Relaxed point defects in ZrLi2O3 (Fddd)

Each is one defect in a periodic cell, named by the atoms that it adds and removes. Nearby atoms may have rearranged, and its site needn't be the most stable one. Unless it was free, the lattice is the bulk crystal's, which may come from another functional.

One O vacancy (Li32O47Zr16, charge +2), loosely relaxed in r2SCAN:
95
Lattice="0 -9.0494 -4.4443 -6.0407 0 -8.8886 6.0407 0 -8.8886" pbc="T T T"
Zr -0.75 -5.423 -18.928
O 0.762 -6.84 -18.846
Li -0.708 -8.405 -18.572
Li 0.76 -3.859 -16.978
O 2.359 -8.325 -16.767
O -0.794 -5.239 -16.847
O -0.74 -2.296 -16.797
Li -2.265 -6.784 -16.673
Li 0.744 -6.73 -16.667
O 2.273 -5.174 -16.56
O -0.809 -8.364 -16.532
Zr 0.742 -0.935 -16.394
O -2.312 -3.827 -14.607
Zr -0.732 -8.181 -14.45
O 0.753 -6.752 -14.515
Zr 2.158 -5.24 -14.478
O 0.817 -0.743 -14.455
Li 2.216 -8.339 -14.439
O -2.233 -6.75 -14.356
O 3.754 -6.654 -14.391
Zr -3.776 -5.346 -14.446
Li -0.793 -5.174 -14.411
Li -3.595 -8.195 -14.294
O 0.739 -3.764 -14.26
Li -0.89 -2.373 -14.276
O -2.274 -0.73 -14.266
Li 2.333 -2.264 -14.202
O 5.499 -8.51 -12.54
O -0.689 -8.354 -12.358
O 2.2 -5.189 -12.378
O -3.817 -5.214 -12.347
Li -5.207 -6.892 -12.245
Li 0.757 -6.765 -12.211
Li -2.169 -6.695 -12.218
Li 3.61 -6.597 -12.214
Zr 0.732 -3.676 -12.159
O -0.805 -2.282 -12.186
Zr -2.319 -0.834 -12.17
Zr 3.807 -0.822 -12.167
O -3.839 -8.454 -12.056
O 2.256 -8.373 -12.147
O 5.299 -5.226 -12.126
Li -2.26 -3.888 -12.065
Li 3.727 -3.85 -12.094
O -3.833 -2.243 -12.088
O 2.277 -2.249 -12.115
Li 0.777 -0.662 -12.108
O -0.702 -5.219 -12.039
Li -0.738 -8.397 -10.197
Zr 2.328 -8.255 -10.066
O 3.788 -6.815 -10.094
Li -3.751 -5.216 -10.089
O -5.342 -3.858 -10.149
O 0.725 -3.842 -10.079
Li -3.633 -2.5 -10.057
O -2.274 -0.622 -10.087
O 3.921 -0.644 -10.088
Zr -3.697 -8.193 -9.967
O -2.246 -6.783 -10.046
O 0.789 -6.818 -9.958
Li 2.209 -2.353 -9.979
Li 5.099 -2.429 -10.017
Li -0.754 -2.27 -9.999
Zr -0.698 -5.389 -9.938
Li 2.26 -5.23 -9.911
O -2.214 -3.856 -9.899
O 3.796 -3.884 -9.905
O 0.718 -0.677 -9.902
O -3.831 -2.241 -8.07
O 2.298 -8.37 -7.96
Li -2.302 -0.651 -7.99
Li 3.807 -0.696 -8.039
O -0.85 -5.197 -7.871
O 2.274 -2.286 -7.867
Li 0.889 -6.939 -7.784
Li -2.366 -6.671 -7.818
Zr 3.785 -3.727 -7.804
Zr -2.288 -3.65 -7.812
O -0.776 -2.241 -7.768
Zr 0.769 -0.859 -7.816
O 2.315 -5.244 -7.652
Li 0.745 -3.878 -7.749
O -0.695 -8.403 -7.577
O -2.382 -3.738 -5.727
O 0.814 -0.714 -5.721
Zr -0.87 -7.985 -5.59
O 0.894 -6.936 -5.582
Li 2.289 -2.273 -5.626
Li -0.828 -2.197 -5.597
Li -0.865 -4.997 -5.511
O 0.781 -3.855 -5.436
O -2.286 -0.692 -5.363
Li 0.721 -0.675 -3.697
Zr 0.735 -3.696 -3.346
O -0.759 -2.265 -3.348

One O vacancy (Li32O47Zr16), loosely relaxed in r2SCAN:
95
Lattice="0 -9.0494 -4.4443 -6.0407 0 -8.8886 6.0407 0 -8.8886" pbc="T T T"
Li -0.756 -8.393 -18.931
Zr -0.751 -5.372 -18.9
O 0.766 -6.774 -18.842
O 2.337 -8.339 -16.792
O -0.797 -5.219 -16.81
Li 0.762 -3.864 -16.761
Li -2.263 -6.789 -16.669
Li 0.752 -6.773 -16.666
O -0.751 -2.28 -16.644
Zr 0.73 -0.867 -16.643
O -0.799 -8.346 -16.521
O 2.307 -5.217 -16.525
O -2.303 -3.833 -14.581
O 0.746 -6.771 -14.484
O 0.784 -0.654 -14.534
Li 2.275 -8.376 -14.4
Zr -0.745 -8.204 -14.436
O -2.262 -6.784 -14.372
Zr -3.777 -5.361 -14.436
Zr 2.262 -5.355 -14.429
Li -0.749 -5.175 -14.436
Li -0.768 -2.276 -14.418
Li 2.261 -2.264 -14.39
Li -3.726 -8.344 -14.29
O 3.757 -6.763 -14.292
O 0.795 -3.816 -14.29
O -2.304 -0.691 -14.311
O -3.814 -5.208 -12.351
O -0.71 -8.364 -12.342
O 5.321 -8.364 -12.32
O 2.212 -5.195 -12.332
O -0.766 -2.252 -12.262
Li -5.287 -6.817 -12.231
Li -2.264 -6.778 -12.214
Li 0.752 -6.777 -12.215
Li 3.794 -6.789 -12.244
Li -2.26 -3.857 -12.226
Li 3.773 -3.857 -12.211
Zr 0.75 -3.674 -12.21
O -3.77 -2.26 -12.183
O 2.261 -2.243 -12.164
Zr -2.274 -0.816 -12.215
Zr 3.779 -0.825 -12.215
Li 0.752 -0.637 -12.238
O -3.8 -8.371 -12.093
O 2.216 -8.373 -12.104
O -0.715 -5.206 -12.08
O 5.331 -5.208 -12.095
Li -0.767 -8.384 -10.086
O 3.777 -6.782 -10.065
O -5.323 -3.839 -10.132
O 0.71 -3.827 -10.117
O -2.217 -0.683 -10.123
O 3.833 -0.688 -10.126
Zr -3.783 -8.222 -10.01
Zr 2.284 -8.206 -10.029
O -2.263 -6.785 -10.043
O 0.758 -6.79 -9.966
Zr -0.749 -5.366 -9.991
Li -3.771 -5.205 -10.025
Li 2.265 -5.187 -10.032
Li -3.679 -2.357 -10.013
Li -0.755 -2.257 -10.005
Li 2.245 -2.26 -9.995
Li 5.194 -2.314 -10.007
O -2.225 -3.835 -9.869
O 3.816 -3.837 -9.875
O 0.716 -0.686 -9.857
O 2.312 -8.348 -7.944
O -0.813 -5.219 -7.907
O -3.791 -2.262 -7.907
Li -2.291 -6.769 -7.816
Li 0.793 -6.841 -7.77
Li 0.749 -3.879 -7.779
Zr -2.272 -3.691 -7.774
Zr 3.769 -3.704 -7.782
O 2.263 -2.273 -7.829
Zr 0.75 -0.854 -7.773
Li -2.283 -0.665 -7.817
Li 3.78 -0.656 -7.833
O -0.763 -2.268 -7.72
O -0.747 -8.392 -7.621
O 2.31 -5.224 -7.641
O -2.323 -3.815 -5.688
O 0.798 -0.69 -5.681
Zr -0.744 -8.203 -5.554
O 0.778 -6.805 -5.596
Li -0.79 -2.273 -5.553
Li 2.286 -2.263 -5.559
Li -0.774 -5.176 -5.502
O 0.794 -3.842 -5.421
O -2.311 -0.693 -5.419
Li 0.746 -0.659 -3.546
O -0.773 -2.28 -3.405
Zr 0.756 -3.679 -3.332

One O vacancy (Li32O47Zr16, charge -2, atomic moments summing to 1.4 μB), loosely relaxed in r2SCAN:
95
Lattice="0 -9.0494 -4.4443 -6.0407 0 -8.8886 6.0407 0 -8.8886" pbc="T T T"
Li -0.764 -8.406 -19.066
Zr -0.746 -5.366 -18.889
O 0.768 -6.77 -18.847
O 2.322 -8.335 -16.802
O -0.794 -5.221 -16.794
Zr 0.715 -0.791 -16.81
Li -2.265 -6.782 -16.662
Li 0.801 -6.787 -16.679
Li 0.749 -3.835 -16.615
O -0.788 -2.283 -16.621
O -0.795 -8.347 -16.516
O 2.299 -5.223 -16.52
O -2.314 -3.836 -14.566
O 0.756 -6.778 -14.474
Li -0.698 -2.201 -14.486
Li 2.221 -2.24 -14.489
O 0.775 -0.679 -14.491
Li 2.318 -8.382 -14.406
Zr -0.73 -8.21 -14.439
O -2.241 -6.781 -14.382
O 3.753 -6.79 -14.352
Zr -3.79 -5.375 -14.431
Zr 2.309 -5.388 -14.42
Li -0.751 -5.187 -14.414
O 0.787 -3.822 -14.314
O -2.309 -0.688 -14.32
Li -3.713 -8.338 -14.247
Li 0.744 -0.637 -12.369
O -0.71 -8.37 -12.336
Li 3.853 -6.823 -12.271
O -3.819 -5.201 -12.341
O 2.217 -5.198 -12.326
O -0.765 -2.251 -12.26
O 5.257 -8.281 -12.215
Li -5.302 -6.788 -12.235
Li -2.283 -6.809 -12.197
Li 0.752 -6.776 -12.21
Li -2.266 -3.851 -12.244
Li 3.777 -3.839 -12.231
Zr 0.757 -3.665 -12.236
O -3.752 -2.271 -12.217
O 2.259 -2.252 -12.173
Zr -2.271 -0.815 -12.217
Zr 3.785 -0.798 -12.207
O 2.214 -8.373 -12.102
O -3.756 -8.296 -12.128
O -0.716 -5.207 -12.098
O 5.325 -5.203 -12.09
Zr -3.819 -8.268 -10.052
O -2.262 -6.79 -10.052
Li -3.774 -5.227 -10.07
Li 2.272 -5.168 -10.059
O -5.316 -3.86 -10.144
O 0.704 -3.826 -10.134
O -2.189 -0.694 -10.126
O 3.779 -0.735 -10.131
Li -0.781 -8.383 -10.038
Zr 2.277 -8.193 -10.024
O 0.757 -6.783 -9.989
O 3.763 -6.765 -10.044
Zr -0.767 -5.371 -9.998
Li -3.75 -2.306 -9.992
Li -0.746 -2.263 -10.019
Li 2.269 -2.23 -10.015
O -2.233 -3.835 -9.888
O 3.812 -3.843 -9.868
Li 5.195 -2.29 -9.944
O 0.721 -0.692 -9.839
O 2.325 -8.337 -7.948
O -0.794 -5.228 -7.91
Li -2.245 -6.828 -7.755
Li 0.749 -3.886 -7.764
Zr -2.3 -3.689 -7.786
Zr 3.78 -3.693 -7.761
O -3.763 -2.269 -7.835
O 2.252 -2.282 -7.81
Zr 0.751 -0.861 -7.756
Li -2.283 -0.679 -7.772
Li 3.786 -0.666 -7.784
O -0.774 -8.386 -7.662
Li 0.735 -6.831 -7.733
O -0.758 -2.277 -7.718
O 2.305 -5.23 -7.631
O -2.303 -3.836 -5.686
O 0.798 -0.684 -5.669
O 0.766 -6.77 -5.592
Li -0.754 -5.258 -5.577
Zr -0.645 -8.346 -5.477
Li -0.82 -2.299 -5.547
Li 2.289 -2.274 -5.539
O 0.793 -3.836 -5.427
O -2.313 -0.701 -5.446
O -0.799 -2.297 -3.449
Li 0.746 -0.639 -3.437
Zr 0.738 -3.663 -3.334

One O vacancy (Li32O47Zr16, charge -1, atomic moments summing to 0.8 μB), loosely relaxed in r2SCAN:
95
Lattice="0 -9.0494 -4.4443 -6.0407 0 -8.8886 6.0407 0 -8.8886" pbc="T T T"
Li -0.764 -8.399 -19.031
O 0.775 -6.774 -18.858
Zr -0.738 -5.374 -18.899
O 2.337 -8.328 -16.807
O -0.797 -5.232 -16.808
Li -2.268 -6.784 -16.656
Li 0.797 -6.789 -16.681
Li 0.758 -3.859 -16.729
Zr 0.742 -0.833 -16.727
O -0.77 -2.303 -16.631
O -0.798 -8.342 -16.512
O 2.31 -5.224 -16.512
O -2.312 -3.824 -14.562
O 0.761 -6.779 -14.47
Li -0.74 -2.221 -14.463
O 0.757 -0.668 -14.505
Li 2.295 -8.375 -14.367
Zr -0.734 -8.203 -14.429
O -2.239 -6.77 -14.374
Zr -3.78 -5.359 -14.432
Zr 2.289 -5.373 -14.414
Li -0.749 -5.18 -14.423
Li 2.248 -2.266 -14.406
O 3.767 -6.784 -14.284
O 0.799 -3.823 -14.293
O -2.311 -0.691 -14.311
Li -3.711 -8.316 -14.19
O -0.704 -8.368 -12.332
O 5.328 -8.324 -12.282
O -3.814 -5.187 -12.338
O 2.217 -5.194 -12.318
Li -2.259 -3.846 -12.254
O -0.778 -2.251 -12.255
Li 0.742 -0.626 -12.322
Li -5.283 -6.796 -12.236
Li -2.278 -6.787 -12.203
Li 0.756 -6.776 -12.216
Li 3.835 -6.8 -12.246
Li 3.772 -3.843 -12.177
Zr 0.743 -3.67 -12.221
O 2.253 -2.25 -12.177
O -3.778 -2.243 -12.175
Zr -2.278 -0.803 -12.212
Zr 3.761 -0.811 -12.21
O 2.224 -8.382 -12.114
O -3.743 -8.291 -12.131
O -0.718 -5.209 -12.095
O 5.33 -5.199 -12.097
Li -0.784 -8.388 -10.121
Zr -3.804 -8.26 -10.065
O 3.783 -6.784 -10.079
Li -3.765 -5.225 -10.086
Li 2.273 -5.176 -10.066
O -5.321 -3.842 -10.123
O 0.709 -3.828 -10.123
O -2.211 -0.68 -10.115
O 3.781 -0.704 -10.129
Zr 2.284 -8.201 -10.036
O -2.251 -6.79 -10.04
O 0.762 -6.787 -9.989
Zr -0.76 -5.376 -10.006
Li -3.673 -2.35 -10.02
Li -0.751 -2.262 -10.014
Li 2.256 -2.246 -10.004
O 3.814 -3.851 -9.876
O -2.227 -3.838 -9.878
Li 5.175 -2.289 -9.947
O 0.716 -0.691 -9.853
O 2.313 -8.335 -7.958
O -0.805 -5.225 -7.917
O -3.781 -2.261 -7.919
Li -2.287 -6.795 -7.823
Li 0.783 -6.834 -7.75
Li 0.759 -3.892 -7.798
Zr -2.278 -3.699 -7.781
Zr 3.779 -3.699 -7.759
O 2.255 -2.28 -7.83
Zr 0.751 -0.865 -7.772
Li -2.275 -0.675 -7.845
Li 3.793 -0.674 -7.847
O -0.765 -2.275 -7.73
O -0.74 -8.408 -7.605
O 2.303 -5.237 -7.629
O -2.312 -3.821 -5.692
O 0.795 -0.687 -5.68
O 0.762 -6.766 -5.584
Li 2.29 -2.271 -5.555
Zr -0.686 -8.277 -5.52
Li -0.757 -5.219 -5.498
Li -0.811 -2.285 -5.548
O 0.795 -3.825 -5.413
O -2.319 -0.707 -5.436
Li 0.744 -0.658 -3.541
O -0.787 -2.276 -3.414
Zr 0.742 -3.66 -3.324

One O vacancy (Li32O47Zr16, charge +1, atomic moments summing to 0.4 μB), loosely relaxed in r2SCAN:
95
Lattice="0 -9.0494 -4.4443 -6.0407 0 -8.8886 6.0407 0 -8.8886" pbc="T T T"
Zr -0.745 -5.405 -18.912
O 0.771 -6.809 -18.845
Li -0.725 -8.41 -18.694
Li 0.768 -3.856 -16.895
O 2.335 -8.337 -16.793
O -0.794 -5.224 -16.832
Li -2.272 -6.788 -16.679
Li 0.777 -6.749 -16.671
O -0.757 -2.277 -16.738
O -0.807 -8.359 -16.536
O 2.293 -5.203 -16.543
Zr 0.719 -0.873 -16.546
O -2.299 -3.822 -14.605
Zr -0.734 -8.185 -14.45
O 0.762 -6.766 -14.504
Zr 2.222 -5.296 -14.452
O 0.808 -0.706 -14.544
Li 2.251 -8.358 -14.408
O -2.244 -6.762 -14.361
O 3.775 -6.725 -14.371
Zr -3.766 -5.343 -14.435
Li -0.765 -5.168 -14.424
Li -3.674 -8.265 -14.25
O 0.775 -3.802 -14.273
Li -0.834 -2.322 -14.35
Li 2.289 -2.265 -14.318
O -2.293 -0.721 -14.278
O -0.699 -8.359 -12.356
O 5.364 -8.398 -12.396
O 2.218 -5.204 -12.356
O -3.815 -5.205 -12.343
Li -5.252 -6.828 -12.227
Li 0.767 -6.775 -12.213
Li -2.201 -6.733 -12.219
Li 3.716 -6.698 -12.227
Zr 0.742 -3.68 -12.186
O -0.782 -2.269 -12.215
Zr -2.306 -0.831 -12.184
Zr 3.786 -0.821 -12.191
O -3.826 -8.397 -12.1
O 2.234 -8.375 -12.132
O -0.706 -5.217 -12.06
O 5.318 -5.215 -12.107
Li -2.267 -3.868 -12.086
Li 3.742 -3.855 -12.106
O -3.803 -2.257 -12.123
O 2.266 -2.249 -12.136
Li 0.769 -0.659 -12.122
Li -0.754 -8.396 -10.156
Zr 2.31 -8.24 -10.051
O -2.249 -6.794 -10.061
O 3.786 -6.803 -10.069
Li -3.757 -5.217 -10.086
O -5.333 -3.847 -10.135
O 0.722 -3.841 -10.099
O 3.866 -0.668 -10.098
O -2.244 -0.648 -10.097
Zr -3.733 -8.214 -10.004
O 0.781 -6.806 -9.966
Zr -0.716 -5.385 -9.964
Li 2.264 -5.218 -9.96
Li -3.687 -2.426 -10.023
Li 5.155 -2.362 -10.003
Li -0.755 -2.265 -10.003
Li 2.225 -2.31 -9.99
O -2.221 -3.851 -9.897
O 3.809 -3.863 -9.899
O 0.718 -0.68 -9.889
O 2.299 -8.363 -7.956
O -3.815 -2.255 -7.98
Li -2.298 -0.668 -7.956
Li 3.775 -0.676 -7.97
O -0.827 -5.207 -7.894
O 2.265 -2.281 -7.857
Li 0.848 -6.9 -7.775
Li -2.305 -6.74 -7.795
Li 0.746 -3.88 -7.764
Zr -2.289 -3.674 -7.801
Zr 3.774 -3.716 -7.8
O -0.776 -2.256 -7.759
Zr 0.754 -0.86 -7.799
O -0.742 -8.387 -7.597
O 2.312 -5.237 -7.646
O -2.344 -3.78 -5.715
O 0.804 -0.705 -5.707
Zr -0.801 -8.1 -5.553
O 0.837 -6.86 -5.578
Li 2.289 -2.269 -5.595
Li -0.825 -2.231 -5.578
Li -0.807 -5.091 -5.529
O 0.792 -3.846 -5.429
O -2.299 -0.699 -5.393
Li 0.721 -0.66 -3.611
O -0.765 -2.262 -3.372
Zr 0.738 -3.683 -3.341
